Relaxed structures: SrCaAsBr

In SrCaAsBr, a fraction x of the As atoms was replaced by P. Every composition used one cell of 8 atoms with 2 of these sites, and the atoms and the lattice relaxed.

SrCaPBr (P4/mmm), relaxed in PBEsol (VASP):
{"group": "P4/mmm", "cell": {"a": 4.276, "c": 5.962}, "sites": [["Br", "1a", 0, 0, 0], ["Ca", "1b", 0, 0, 0.5], ["P", "1d", 0.5, 0.5, 0.5], ["Sr", "1c", 0.5, 0.5, 0]]}
